Relaxed structures: amorphous SiO2/HfO2 with an oxide layer of 75% Yb and 25% P

Each slab has the added oxide between SiO2 below and HfO2 above. Learned potentials melted, quenched and relaxed it. DFT then relaxed only its middle, for up to 12 steps.

A slab (Hf24O110P2Si24Yb6), relaxed in r2SCAN:
166
Lattice="10.5 0 0 0 10.5 0 0 0 29" pbc="T T F"
O 3.287 2.171 5.125
O 3.533 9.895 5.069
O 1.272 0.677 5.157
O 3.229 7.18 5.418
O 9.991 2.781 5.511
O 2.45 4.68 5.635
Si 2.821 0.724 5.672
O 5.011 3.895 5.812
O 9.232 0.253 5.861
Si 0.002 1.269 5.918
O 7.404 2.807 5.968
Si 3.462 3.5 6.031
Si 3.416 8.642 6.099
Si 2.376 6.126 6.329
Si 8.826 3.444 6.439
O 8.62 5.064 6.538
O 0.836 6.633 6.491
Si 6.089 3.212 6.816
O 1.993 8.897 6.895
O 4.726 8.61 7.032
O 7.237 9.408 6.986
O 6.768 6.92 7.232
Si 8.752 9.887 7.16
O 3.221 0.674 7.278
O 9.786 8.64 7.333
Si 0.744 7.982 7.422
O 0.48 1.343 7.478
O 5.498 1.942 7.638
O 3.233 3.182 7.631
Si 6.188 8.374 7.65
Si 7.53 5.58 7.654
O 3.021 6.167 7.844
O 6.457 4.384 7.867
O 9.069 2.975 7.981
Si 3.953 1.817 8.18
O 8.807 0.345 8.479
Si 9.789 1.639 8.538
O 1.14 7.593 8.957
O 8.312 5.759 9.092
Si 2.455 6.683 9.297
O 6.102 8.409 9.265
O 3.663 1.935 9.743
O 10.29 1.821 10.039
O 3.671 7.522 9.962
O 4.273 10.084 9.982
Si 4.821 8.601 10.216
O 2.004 5.558 10.36
Si 8.579 5.338 10.636
Si 3.94 0.858 10.9
O 8.671 3.72 10.902
O 10.004 5.921 11.197
Si 9.905 2.735 11.311
O 7.31 5.884 11.513
Si 0.964 5.241 11.571
O 0.7 3.638 11.663
O 5.284 8.63 11.788
O 2.667 0.594 11.871
O 5.143 1.407 11.851
O 5.51 3.996 12.009
Si 6.136 5.387 12.514
O 4.819 6.385 12.53
O 9.555 1.755 12.551
Si 4.954 2.723 12.823
O 1.611 5.699 12.983
P 4.64 7.862 12.985
O 3.318 2.803 13.096
O 3.19 8.206 13.149
Si 2.728 1.315 13.356
O 8.411 8.279 13.364
O 1.229 1.135 13.958
Si 10.084 1.279 14.005
O 6.692 5.358 14.02
O 5.452 8.141 14.227
O 5.618 2.573 14.261
O 9.823 10.152 14.298
O 7.375 10.432 14.28
O 3.599 0.422 14.373
O 9.983 5.23 14.372
P 8.426 9.366 14.41
Si 0.954 5.974 14.465
Yb 1.9 9.222 14.561
Yb 8.39 6.529 14.696
O 0.687 7.537 14.652
O 9.631 2.212 15.185
Yb 5.653 0.498 15.363
Yb 6.023 4.072 15.838
O 1.554 5.229 15.812
O 8.41 8.588 15.764
Yb 10.084 3.947 16.171
O 3.016 8.75 16.176
O 7.963 5.142 16.27
O 4.388 5.508 16.301
Yb 4.916 7.654 16.296
O 6.662 1.933 16.471
O 6.083 9.503 16.846
O 0.943 3.117 17.613
Hf 2.701 5.512 17.638
O 6.469 7.04 17.793
O 1.362 7.208 17.838
O 1.137 0.13 17.864
O 8.63 0.19 17.958
O 3.712 0.274 17.95
O 3.523 3.548 17.976
O 8.958 3.645 18.028
O 6.382 3.883 18.004
O 9.009 7.124 18.006
Hf 7.714 8.819 17.983
O 3.808 7.267 18.085
Hf 7.674 2.013 18.156
Hf 2.393 8.945 18.198
Hf 2.333 1.822 18.348
Hf 7.737 5.453 18.36
O 1.052 5.223 19.216
Hf 10.207 0.086 19.428
O 6.173 1.729 19.393
Hf 4.952 3.706 19.444
Hf 10.488 7.064 19.382
Hf 4.982 0.097 19.484
Hf 10.424 3.565 19.483
Hf 5.188 7.129 19.533
O 6.241 8.988 19.46
O 0.928 8.886 19.664
O 1.011 1.831 19.835
O 3.773 5.406 19.79
O 6.306 5.477 19.841
O 8.918 8.934 19.838
O 3.709 1.921 19.944
O 8.97 1.884 19.904
O 9.079 5.367 19.933
O 3.67 8.966 19.91
O 4.861 0.153 21.547
O 4.862 3.65 21.547
O 4.863 7.151 21.544
O 10.112 0.143 21.561
O 10.114 3.644 21.564
O 10.114 7.147 21.564
O 2.334 0.147 21.742
O 2.336 3.65 21.745
O 2.333 7.15 21.741
O 7.586 0.156 21.754
O 7.588 3.653 21.752
O 7.59 7.154 21.753
Hf 3.453 1.899 22.028
Hf 8.704 1.903 22.048
Hf 3.452 5.402 22.028
Hf 8.705 5.402 22.048
Hf 3.452 8.899 22.026
Hf 8.704 8.905 22.047
Hf 0.872 0.145 23.141
Hf 6.113 0.155 23.136
Hf 0.873 3.646 23.143
Hf 6.114 3.654 23.135
Hf 0.872 7.147 23.143
Hf 6.114 7.154 23.133
O 4.823 1.906 23.504
O 10.082 1.896 23.517
O 4.822 5.407 23.502
O 10.077 5.395 23.521
O 4.822 8.904 23.5
O 10.077 8.903 23.52
O 2.024 1.896 23.56
O 7.264 1.906 23.57
O 2.02 5.401 23.56
O 7.262 5.404 23.565
O 2.021 8.894 23.56
O 7.262 8.906 23.566

A slab (Hf24O110P2Si24Yb6), relaxed in r2SCAN:
166
Lattice="10.5 0 0 0 10.5 0 0 0 29" pbc="T T F"
O 6.418 1.572 5.081
O 6.151 4.342 5.107
O 4.098 6.416 5.082
O 1.29 6.825 5.126
O 9.166 7.465 5.226
O 8.534 3.008 5.254
O 7.341 9.453 5.388
O 4.811 10.078 5.646
O 0.769 2.7 5.653
Si 6.956 3.012 5.65
O 10.021 4.987 5.716
Si 5.498 5.743 5.714
O 6.619 6.899 5.658
Si 6.309 0.128 5.84
Si 2.75 7.057 5.821
Si 10.364 6.546 5.856
Si 7.791 7.989 5.941
O 2.642 0.963 6.111
Si 9.867 3.431 6.061
O 2.774 8.665 6.052
Si 3.431 10.082 6.475
Si 2.055 2.389 6.609
O 3.116 3.634 6.63
O 5.06 5.32 7.221
O 2.64 6.227 7.215
O 6.863 2.955 7.284
O 6.517 0.387 7.425
O 10.346 6.828 7.468
O 8.091 8.083 7.549
O 9.66 3.035 7.636
Si 3.524 4.917 7.574
O 3.594 10.123 8.081
O 1.585 2.335 8.167
Si 6.589 1.735 8.311
Si 9.029 7.041 8.388
O 8.13 5.674 8.562
O 5.046 2.017 8.826
Si 0.255 2.944 8.854
O 3.625 4.505 9.131
O 1.353 9.055 9.138
O 0.539 4.494 9.241
Si 2.792 9.806 9.47
O 7.546 1.537 9.586
O 9.507 7.871 9.723
O 6.367 4.347 9.999
O 2.964 0.814 10.137
Si 7.635 5.383 10.117
Si 4.415 1.511 10.234
O 10.459 2.167 10.253
Si 4.732 4.37 10.289
Si 0.544 8.122 10.26
Si 0.197 5.111 10.703
O 0.902 6.568 10.663
O 3.347 8.833 10.663
O 5.497 0.473 10.852
O 9.041 5.061 10.869
Si 7.109 0.86 11.022
O 4.434 2.949 11.115
O 6.989 6.596 11.059
O 4.501 5.637 11.265
O 8.015 10.128 11.456
O 0.914 8.941 11.63
Si 0.326 2.497 11.847
O 0.73 4.096 11.839
Si 5.716 6.289 12.127
Si 2.515 8.796 12.106
O 7.054 1.974 12.197
O 1.601 1.652 12.354
Yb 7.506 8.601 12.79
O 9.666 2.131 12.858
O 5.555 7.678 12.899
O 3.057 10.123 12.988
O 2.784 7.591 13.061
O 6.172 5.156 13.186
Yb 5.669 3.116 13.311
Si 2.34 0.969 13.605
Hf 8.232 1.314 13.943
O 3.549 2.167 13.906
O 6.904 10.215 13.973
O 8.546 8.116 14.562
Yb 3.98 8.322 14.665
O 7.19 2.743 14.792
O 1.674 0.612 14.985
O 4.661 3.965 15.059
P 3.419 3.095 15.24
O 2.146 3.865 15.283
O 0.554 6.36 15.298
Yb 5.854 5.89 15.474
O 8.817 0.459 15.562
O 5.954 8.045 15.629
O 7.978 5.443 15.777
O 3.728 6.545 15.805
Hf 7.497 9.467 15.867
Hf 9.313 6.86 16
O 3.648 2.057 16.329
O 3.493 9.047 16.585
Hf 1.481 5.402 16.739
Yb 7.878 3.517 16.786
Yb 2.221 0.117 17.031
O 10.495 3.872 17.018
O 6.313 0.09 17.095
O 8.631 8.498 17.299
O 5.644 5.989 17.552
O 10.282 6.341 17.724
Hf 4.21 7.423 17.678
O 5.87 3.318 17.811
O 3.092 4.327 17.794
O 8.828 2.07 18.042
O 0.78 9.528 18.07
O 2.402 6.706 18.209
Hf 3.983 2.634 18.313
O 4.223 0.547 18.435
O 1.976 1.843 18.402
P 5.592 10.315 18.419
O 7.931 5.052 18.53
Hf 0.232 2.725 18.561
O 5.383 8.841 18.65
Hf 9.735 8.987 18.971
O 1.003 4.569 19.318
Hf 6.045 4.893 19.279
Hf 9.626 5.439 19.424
O 6.416 0.433 19.555
Hf 2.854 5.308 19.638
Hf 7.888 1.831 19.807
O 4.535 6.478 19.798
O 9.38 0.168 19.986
O 4.215 3.766 20
O 9.536 3.375 20.119
O 9.751 7.273 20.113
O 6.801 3.371 20.25
O 3.057 1.81 21.747
O 8.307 1.81 21.75
O 3.057 5.312 21.747
O 8.307 5.311 21.749
O 3.058 8.81 21.747
O 8.307 8.808 21.749
O 0.334 1.807 21.949
O 5.586 1.809 21.945
O 0.335 5.307 21.948
O 5.586 5.308 21.944
O 0.336 8.807 21.946
O 5.585 8.809 21.944
Hf 4.474 0.06 22.231
Hf 9.724 0.055 22.234
Hf 4.474 3.56 22.23
Hf 9.723 3.556 22.235
Hf 4.473 7.059 22.229
Hf 9.723 7.056 22.235
Hf 1.81 1.806 23.334
Hf 7.059 1.808 23.335
Hf 1.811 5.306 23.334
Hf 7.06 5.308 23.334
Hf 1.812 8.805 23.333
Hf 7.059 8.808 23.334
O 3.107 0.058 23.703
O 8.356 0.057 23.707
O 3.106 3.559 23.702
O 8.355 3.56 23.708
O 3.107 7.059 23.705
O 8.356 7.059 23.709
O 0.665 0.055 23.759
O 5.914 0.059 23.756
O 0.665 3.557 23.762
O 5.915 3.56 23.758
O 0.667 7.056 23.759
O 5.915 7.059 23.756

A slab (Hf24O110P2Si24Yb6), relaxed in r2SCAN:
166
Lattice="10.5 0 0 0 10.5 0 0 0 29" pbc="T T F"
O 2.559 4.74 5.21
O 4.433 6.752 5.224
O 5.259 4.156 5.28
O 10.474 4.151 5.547
Si 4.066 5.213 5.658
O 2.59 8.597 5.657
O 5.133 9.379 5.72
O 5.955 1.586 5.765
O 10.284 9.016 5.935
O 7.864 3.404 5.958
Si 6.244 3.152 6.144
Si 4.122 8.143 6.063
Si 1.242 4.993 6.162
O 0.971 6.608 6.193
O 7.634 10.082 6.221
Si 6.064 0.06 6.378
Si 1.165 8.214 6.364
Si 9.262 3.897 6.622
Si 8.955 9.348 6.861
O 3.843 5.244 7.257
O 9.126 5.378 7.264
O 8.441 7.936 7.434
O 5.896 3.523 7.69
O 1.379 4.453 7.714
O 4.256 7.725 7.661
O 9.848 2.943 7.837
O 5.434 0.229 7.878
O 1.408 8.662 7.898
O 6.817 6.023 8.038
Si 8.358 6.497 8.114
O 9.446 10.3 8.075
Si 3.867 6.323 8.451
Si 0.545 3.571 8.811
Si 6.134 4.733 8.752
O 2.508 6.697 9.191
Si 2.065 8.26 9.315
Si 5.983 0.178 9.43
O 4.86 5.518 9.448
O 7.485 0.852 9.467
O 1.456 2.498 9.53
Si 8.958 0.118 9.577
O 8.84 6.542 9.623
O 3.297 9.274 9.568
O 6.808 3.991 10.047
O 10.369 4.47 10.003
O 6.241 9.256 10.238
O 4.749 0.832 10.281
O 8.79 9.189 10.341
O 10.014 0.968 10.505
O 1.147 8.306 10.638
Si 9.489 5.606 10.749
Si 3.512 10.359 10.737
Si 0.97 1.681 10.853
O 2.12 0.602 10.983
Si 7.486 9.025 11.302
Si 7.305 3.793 11.59
O 8.342 5.049 11.748
O 10.178 6.528 11.825
O 2.187 6.123 11.883
Si 1.105 7.28 11.918
O 7.982 2.442 11.984
O 3.78 9.608 12.133
O 0.753 2.557 12.178
O 7.264 7.792 12.305
O 7.738 10.206 12.422
Yb 2.191 4.311 12.895
O 6.361 4.313 12.858
Yb 9.255 1.269 13.115
O 4.035 3.446 13.232
O 0.832 8.142 13.262
Si 3.673 10.234 13.626
O 2.844 1.104 13.727
Yb 7.366 6.209 13.696
Si 5.355 3.683 14.053
O 5.282 7.287 14.106
O 5.175 10.3 14.142
Hf 6.949 9.517 14.217
O 3.1 5.785 14.285
O 0.419 0.014 14.364
O 0.647 4.904 14.378
O 2.796 9.164 14.549
Si 1.106 9.039 14.553
O 7.991 0.67 14.722
O 10.152 2.614 14.732
O 8.658 4.701 14.697
P 4.387 6.352 14.883
O 6.03 2.631 15.048
P 10.002 4.127 15.059
O 5.344 5.08 15.052
O 7.793 7.844 15.087
Hf 1.695 1.496 15.271
O 2.486 3.249 15.711
O 0.893 8.452 16.027
Yb 1.99 5.337 16.249
O 3.826 6.879 16.21
Hf 6.917 1.351 16.35
O 6.551 9.868 16.298
O 2.966 0.59 16.431
O 10.353 4.247 16.568
Yb 3.159 8.985 16.854
Hf 7.562 8.225 17.068
O 8.449 1.555 17.648
Yb 3.348 2.478 17.634
O 5.975 7.193 17.585
O 9.029 9.491 17.644
O 5.377 1.571 17.707
O 1.162 1.846 17.802
O 1.486 6.753 17.785
O 8.982 6.93 17.783
O 2.751 4.461 18.16
Hf 0.099 8.283 18.206
Hf 9.855 3.03 18.284
O 1.787 9.453 18.328
O 8.224 4.119 18.578
O 4.397 9.309 18.646
O 6.849 9.446 19.207
Hf 5.345 7.65 19.331
Hf 8.549 0.168 19.351
Hf 1.389 0.526 19.407
Hf 5.319 0.459 19.391
O 0.135 4.509 19.369
Hf 1.829 5.698 19.418
Hf 8.788 5.748 19.421
O 3.375 1.386 19.68
O 10.321 9.698 19.729
O 10.184 1.706 19.863
O 3.521 6.867 19.887
O 0.037 6.99 19.9
O 6.998 1.431 19.969
O 7.085 6.818 19.971
O 1.71 0.378 21.546
O 5.208 0.379 21.546
O 8.712 0.379 21.546
O 1.708 5.629 21.544
O 5.21 5.63 21.545
O 8.711 5.629 21.543
O 1.71 2.904 21.738
O 5.21 2.905 21.74
O 8.707 2.905 21.738
O 1.709 8.156 21.736
O 5.21 8.156 21.739
O 8.709 8.155 21.738
Hf 3.459 1.789 22.029
Hf 6.958 1.79 22.029
Hf 10.458 1.79 22.028
Hf 3.459 7.041 22.027
Hf 6.959 7.041 22.027
Hf 10.459 7.04 22.026
Hf 1.71 4.375 23.127
Hf 5.21 4.376 23.128
Hf 8.709 4.376 23.128
Hf 1.71 9.625 23.128
Hf 5.21 9.626 23.129
Hf 8.711 9.626 23.129
O 3.459 0.419 23.504
O 6.959 0.418 23.503
O 10.46 0.42 23.503
O 3.458 5.67 23.501
O 6.961 5.669 23.501
O 10.458 5.67 23.501
O 3.459 3.229 23.554
O 6.959 3.228 23.556
O 10.459 3.229 23.551
O 3.458 8.478 23.553
O 6.96 8.477 23.555
O 10.46 8.478 23.552

A slab (Hf24O110P2Si24Yb6), relaxed in r2SCAN:
166
Lattice="10.5 0 0 0 10.5 0 0 0 29" pbc="T T F"
O 8.712 0.802 5.079
O 3.571 0.845 5.246
O 0.924 1.578 5.193
O 3.072 6.178 5.235
O 9.361 3.34 5.321
O 2.744 3.464 5.335
O 8.337 8.736 5.52
O 6.132 10.405 5.477
O 0.664 5.128 5.642
Si 9.87 1.815 5.658
O 8.807 6.131 5.73
O 4.128 8.732 5.705
Si 2.43 1.911 5.763
Si 7.721 10.218 5.822
Si 2.249 4.91 5.883
Si 4.583 10.281 6.004
Si 9.651 4.77 6.064
Si 3.612 7.319 6.291
Si 8.448 7.494 6.561
O 4.711 6.505 7.169
O 9.931 1.533 7.262
O 7.008 7.413 7.254
O 2.352 7.602 7.3
O 2.51 1.845 7.39
O 7.852 10.403 7.435
O 2.392 4.998 7.508
O 4.439 0.126 7.607
O 9.295 4.494 7.637
O 9.434 7.773 7.838
O 7.606 2.42 7.931
O 6.715 4.896 8.019
Si 6.062 6.389 8.029
Si 8.604 1.15 8.116
Si 2.115 6.365 8.339
Si 3.667 1.329 8.408
Si 7.96 3.932 8.389
O 0.597 6.192 8.723
O 4.771 2.489 8.784
Si 10.011 7.237 9.221
O 5.651 6.791 9.494
O 8.873 0.826 9.675
O 3.042 0.757 9.811
O 2.757 6.638 9.813
O 8.338 3.842 9.983
O 9.048 6.243 10.043
Si 4.655 3.298 10.223
O 0.011 8.354 10.245
O 3.306 4.218 10.277
O 5.872 4.326 10.616
Si 9.281 4.867 10.822
Si 5.823 5.972 10.859
O 0.26 4.218 10.97
Si 3.103 5.64 11.024
Si 8.791 0.804 11.305
Si 3.134 1.206 11.403
O 4.435 2.209 11.389
O 7.06 6.674 11.499
O 1.747 2.035 11.683
O 4.47 6.19 11.679
O 9.547 2.179 11.881
Si 10.364 8.656 11.862
O 9.732 10.151 11.904
O 7.327 0.969 11.96
Si 0.495 2.965 12.033
O 8.733 5.105 12.408
O 2.21 5.489 12.402
O 9.167 7.729 12.483
O 3.453 0.164 12.581
O 1.266 8.511 12.601
Si 8.014 6.654 12.818
Yb 7.7 2.946 13.107
O 0.473 3.546 13.517
O 5.692 2.875 13.702
Yb 2.947 8.974 13.804
Yb 6.021 0.586 13.915
P 2.661 5.586 13.918
O 6.847 6.716 13.914
O 3.697 6.706 14.012
O 5.305 9.051 14.105
O 3.237 4.25 14.384
O 7.838 1.38 14.578
O 1.433 5.949 14.719
O 8.388 3.929 14.789
Hf 10.12 4.834 14.761
O 9.191 6.646 14.789
Hf 5.427 7.361 15.167
O 1.276 9.375 15.331
Hf 4.83 3.429 15.355
O 9.291 9.247 15.503
O 0.026 1.032 15.752
O 5.664 5.17 15.814
O 5.367 1.504 15.872
O 3.659 8.379 15.874
P 0.034 10.042 15.934
Si 8.837 7.674 15.967
Yb 8.798 2.378 16.203
O 7.227 7.922 16.279
O 10.37 3.988 16.481
Hf 2.234 8.615 17.158
O 9.729 7.252 17.252
O 2.881 0.007 17.502
O 4.831 3.345 17.549
O 7.346 3.311 17.489
O 0.238 9.84 17.474
O 2.307 6.687 17.641
Hf 6.215 1.547 17.747
O 5.067 6.842 17.651
O 2.251 3.262 17.759
Hf 6.215 4.971 17.831
O 8.135 0.789 17.862
O 5.564 10.075 17.882
Yb 1.409 1.439 18.014
Yb 1.12 5.003 17.968
Hf 6.419 8.289 18.25
O 7.49 6.321 18.567
O 2.82 8.601 19.129
Hf 3.961 10.317 19.242
Hf 3.667 3.313 19.271
Hf 3.685 6.717 19.257
Hf 9.256 6.978 19.286
O 7.976 8.76 19.301
Hf 9.345 10.278 19.261
O 0 1.337 19.597
O 2.806 1.482 19.583
O 5.329 1.603 19.564
O 2.644 5.037 19.583
O 5.186 4.999 19.597
O 10.348 5.368 19.577
O 10.454 8.601 19.729
O 5.173 8.43 19.789
O 4.009 3.31 21.345
O 9.263 3.328 21.344
O 9.266 6.828 21.343
O 4.014 6.799 21.351
O 4.008 10.323 21.354
O 9.261 10.317 21.352
O 1.286 3.321 21.546
O 6.538 3.319 21.532
O 1.293 6.822 21.543
O 6.539 6.816 21.534
O 6.533 10.32 21.548
O 1.287 10.319 21.559
Hf 0.174 1.571 21.837
Hf 5.417 1.571 21.834
Hf 0.174 5.074 21.83
Hf 5.418 5.066 21.828
Hf 0.174 8.569 21.841
Hf 5.425 8.565 21.832
Hf 2.758 3.317 22.933
Hf 8.002 3.324 22.925
Hf 2.757 6.813 22.935
Hf 8.007 6.819 22.925
Hf 2.758 10.317 22.942
Hf 8.005 10.321 22.933
O 4.048 1.57 23.311
O 9.294 1.578 23.299
O 4.047 5.057 23.305
O 9.294 5.078 23.295
O 4.049 8.561 23.299
O 9.297 8.57 23.308
O 1.607 1.572 23.367
O 6.855 1.576 23.358
O 1.604 5.072 23.363
O 6.853 5.07 23.354
O 1.609 8.564 23.372
O 6.858 8.567 23.356

A slab (Hf24O110P2Si24Yb6), relaxed in r2SCAN:
166
Lattice="10.5 0 0 0 10.5 0 0 0 30" pbc="T T F"
O 4.519 5.859 5.468
O 6.736 7.377 5.607
O 4.384 8.617 5.57
O 4.951 3.143 5.803
O 8.844 5.83 5.946
O 5.227 0.574 6.005
Si 5.155 7.275 5.991
O 8.979 3.137 6.145
O 2.621 10.382 6.257
O 0.638 4.596 6.402
Si 4.517 4.554 6.46
Si 8.043 7.101 6.542
Si 4.161 9.939 6.477
O 9.036 8.365 6.604
O 8.569 0.456 6.651
O 1.422 2.11 6.712
Si 9.541 4.578 6.661
Si 5.426 1.963 6.82
Si 8.461 1.982 7.167
O 3.075 4.313 7.153
Si 1.598 0.597 7.293
Si 1.624 3.633 7.267
O 6.899 2.22 7.386
Si 9.264 9.726 7.441
O 0.322 10.137 7.486
O 5.689 4.797 7.566
O 5.017 7.252 7.618
O 7.51 6.721 8.04
O 4.37 9.854 8.116
O 4.508 1.939 8.174
O 9.303 4.631 8.295
Si 6.006 6.187 8.339
O 9.339 2.092 8.548
O 2.257 0.732 8.771
O 1.1 3.578 8.82
O 8.564 9.489 8.908
Si 3.866 0.668 8.957
Si 10.008 3.449 9.18
O 5.838 6.122 9.939
O 0.122 8.781 10.329
Si 9.219 9.62 10.396
O 4.123 0.498 10.539
O 1.533 6.466 10.456
O 9.698 0.633 10.756
O 9.814 3.291 10.762
O 2.777 8.836 10.812
Si 1.397 8.037 10.903
Si 5.966 5.773 11.517
O 8.161 9.189 11.501
Si 3.562 9.982 11.648
Si 9.858 1.94 11.66
O 5.86 4.183 11.675
O 6.174 1.489 11.793
O 9.91 5.73 11.822
Si 0.998 5.948 11.932
O 7.375 6.251 12.186
O 4.787 6.621 12.297
O 0.771 1.896 12.443
Si 5.612 2.799 12.522
O 1.12 7.588 12.503
O 4.822 9.265 12.484
Yb 6.931 10.328 12.677
O 2.577 0.035 12.786
O 8.666 1.979 12.756
O 1.789 4.966 12.84
O 4.077 2.719 12.916
Si 8.76 5.893 12.942
Si 4.7 7.818 13.395
Si 1.419 0.891 13.538
O 8.642 4.498 13.757
O 6.544 2.892 13.912
Si 8.153 2.979 13.989
O 9.245 7.048 14.002
Yb 2.931 3.849 14.146
O 0.355 10.355 14.199
O 3.456 7.846 14.444
O 5.988 7.819 14.38
Yb 0.722 8.114 14.613
O 7.878 10.066 14.566
O 2.005 1.85 14.706
O 4.759 5.058 14.897
O 8.814 2.317 15.289
Yb 7.941 8.117 15.336
Hf 9.254 0.464 15.761
O 1.283 6.542 15.884
O 4.035 3.002 16.09
O 1.692 4.108 16.126
O 9.876 8.856 16.141
P 4.906 4.262 16.222
Yb 4.679 7.217 16.247
O 6.319 4.09 16.738
Hf 2.118 1.861 16.766
P 1.099 5.354 16.82
O 0.416 0.733 16.937
O 6.581 8.026 16.951
O 10.143 5.046 17.185
O 4.212 5.298 17.174
O 3.127 0.282 17.267
O 8.241 10.437 17.49
O 1.782 5.676 18.176
Hf 10.301 9.642 18.297
O 4.512 7.997 18.382
O 1.724 2.815 18.515
O 8.442 2.959 18.467
Hf 6.916 9.211 18.478
O 1.555 8.623 18.596
O 4.911 2.808 18.671
O 8.761 8.335 18.747
Hf 6.721 3.846 18.874
Hf 3.406 9.651 18.883
Hf 9.793 4.189 19.044
Yb 3.388 4.38 19.054
O 5.465 10.447 19.241
O 8.118 5.324 19.428
O 5.446 5.364 19.5
O 0.217 0.443 19.642
O 10.433 5.921 20.087
O 3.096 0.611 20.171
Hf 4.832 7.03 20.239
Hf 1.498 7.167 20.16
Hf 4.902 1.709 20.288
Hf 1.422 1.828 20.304
Hf 8.738 7.054 20.288
O 3.093 5.97 20.404
O 6.745 8.054 20.367
O 6.533 2.932 20.671
O 10.481 3.209 20.668
O 10.33 8.329 20.736
O 3.264 8.457 20.672
O 3.274 3.042 20.763
O 1.508 7.158 22.335
O 5.001 7.154 22.339
O 8.5 7.155 22.336
O 1.512 1.902 22.359
O 5.004 1.9 22.361
O 8.498 1.9 22.361
O 1.508 4.429 22.545
O 1.51 9.685 22.533
O 5.013 9.683 22.536
O 8.508 9.684 22.534
O 5.004 4.426 22.555
O 8.504 4.426 22.55
Hf 3.255 3.311 22.847
Hf 6.753 3.312 22.848
Hf 10.256 3.314 22.842
Hf 3.26 8.566 22.815
Hf 6.758 8.565 22.817
Hf 10.259 8.569 22.813
Hf 1.511 0.644 23.937
Hf 5.011 0.644 23.94
Hf 8.509 0.644 23.939
Hf 1.507 5.907 23.924
Hf 5.004 5.907 23.931
Hf 8.505 5.906 23.926
O 3.257 1.938 24.321
O 6.753 1.941 24.322
O 10.258 1.94 24.312
O 3.253 7.198 24.292
O 6.753 7.199 24.294
O 10.255 7.198 24.285
O 3.252 4.756 24.367
O 6.756 4.759 24.365
O 10.258 4.759 24.36
O 3.262 9.995 24.351
O 6.762 9.995 24.356
O 10.26 9.996 24.351
